Relaxed surfaces of Cs2CoO3 (Cmce)

Miller indices refer to the conventional cell with roughly a = 6.1 Å, b = 12.8 Å, c = 14.0 Å. A slab's termination, or an adsorbate's site, needn't be the most stable one. Unless it was free, the lattice is the bulk crystal's, which may come from another functional.

A (001) slab (8 Co, 16 Cs and 24 O atoms), relaxed in r2SCAN+U:
48
Lattice="5.9946 0 0 0 12.5801 0 0 0 28.1337" pbc="T T F"
Cs 0 1.617 8.255
O 2.997 2.187 8.262
Cs 2.997 7.907 8.255
O 0 8.477 8.262
Cs 0 5.611 9.14
Cs 2.997 11.901 9.14
O 2.997 5.022 9.172
O 0 11.312 9.172
Co 2.997 3.311 9.584
Co 0 9.601 9.584
O 1.486 2.964 10.602
O 4.509 2.964 10.602
O 1.511 9.254 10.602
O 4.483 9.254 10.602
Co 0 3.288 11.639
Co 2.997 9.578 11.639
O 0 4.99 12.095
O 2.997 11.28 12.095
Cs 2.997 5.564 12.179
Cs 0 11.854 12.179
Cs 2.997 1.736 13.033
O 0 2.225 13.028
Cs 0 8.026 13.033
O 2.997 8.515 13.028
O 2.997 4.065 15.105
Cs 0 4.554 15.1
O 0 10.355 15.105
Cs 2.997 10.844 15.1
Cs 0 0.726 15.954
O 2.997 1.3 16.039
Cs 2.997 7.016 15.954
O 0 7.59 16.039
Co 2.997 3.002 16.495
Co 0 9.292 16.495
O 1.511 3.326 17.532
O 4.483 3.326 17.532
O 1.486 9.616 17.532
O 4.509 9.616 17.532
Co 0 2.979 18.549
Co 2.997 9.269 18.549
Cs 2.997 0.679 18.994
O 0 1.268 18.961
Cs 0 6.969 18.994
O 2.997 7.558 18.961
O 0 4.103 19.871
Cs 2.997 4.673 19.878
O 2.997 10.393 19.871
Cs 0 10.963 19.878

A (021) slab (16 Co, 32 Cs and 48 O atoms), relaxed in r2SCAN+U with the first 48 atoms held:
96
Lattice="5.9946 0 0 0 30.3211 0 0 0 30.6654" pbc="T T F"
O 2.997 6.292 12.882
O 0 21.453 12.882
Cs 0 6.485 13.333
Cs 2.997 21.645 13.333
Co 0 2.815 13.597
Cs 2.997 14.198 13.624
Co 2.997 17.975 13.597
Cs 0 29.359 13.624
O 1.499 1.75 13.72
O 4.496 1.75 13.72
O 1.499 16.911 13.72
O 4.496 16.911 13.72
Cs 0 11.093 13.913
Cs 2.997 26.253 13.913
O 0 14.412 14.066
O 2.997 29.573 14.066
Co 2.997 0.959 14.444
Co 0 16.119 14.444
O 2.997 11.293 14.489
O 0 26.453 14.489
O 0 3.927 14.96
O 2.997 19.088 14.96
Cs 2.997 8.32 15.178
Cs 0 23.481 15.178
Cs 2.997 4.231 15.488
Cs 0 19.391 15.488
O 0 8.624 15.706
O 2.997 23.784 15.706
O 2.997 1.258 16.177
Co 2.997 11.592 16.222
O 0 16.419 16.177
Co 0 26.752 16.222
O 2.997 13.299 16.6
O 0 28.46 16.6
Cs 0 1.458 16.752
Cs 2.997 16.618 16.752
O 1.499 10.801 16.945
O 4.496 10.801 16.945
O 1.499 25.961 16.945
O 4.496 25.961 16.945
Cs 0 13.513 17.041
Cs 2.997 28.674 17.041
Co 0 9.736 17.068
Co 2.997 24.897 17.068
Cs 0 6.066 17.333
Cs 2.997 21.227 17.333
O 2.997 6.259 17.784
O 0 21.419 17.784
Cs 2.997 8.312 8.2
Cs 0 23.472 8.2
O 0 8.454 8.715
O 2.997 23.614 8.715
Cs 0 5.496 9.632
Cs 2.997 20.657 9.632
O 2.997 5.919 9.953
O 0 21.08 9.953
Co 0 8.883 10.411
Co 2.997 24.043 10.411
O 0 10.564 10.846
O 2.997 25.724 10.846
O 1.519 8.125 11.158
O 4.476 8.125 11.158
O 1.478 23.285 11.158
O 4.516 23.285 11.158
Co 2.997 7.043 11.311
Co 0 22.204 11.311
Cs 2.997 10.737 11.45
Cs 0 25.897 11.45
Cs 2.997 3.322 11.557
Cs 0 18.483 11.557
O 0 3.68 12.077
O 2.997 18.841 12.077
O 0 8.871 18.589
O 2.997 24.031 18.589
Cs 2.997 9.229 19.109
Cs 0 24.389 19.109
Cs 2.997 1.814 19.216
Cs 0 16.975 19.216
Co 2.997 5.507 19.354
Co 0 20.668 19.354
O 1.519 4.426 19.507
O 4.476 4.426 19.507
O 1.478 19.587 19.507
O 4.516 19.587 19.507
O 0 1.987 19.819
O 2.997 17.148 19.819
Co 0 3.668 20.254
Co 2.997 18.829 20.254
O 2.997 6.631 20.713
O 0 21.792 20.712
Cs 0 7.055 21.033
Cs 2.997 22.215 21.033
O 0 4.097 21.951
O 2.997 19.258 21.951
Cs 2.997 4.239 22.465
Cs 0 19.4 22.465
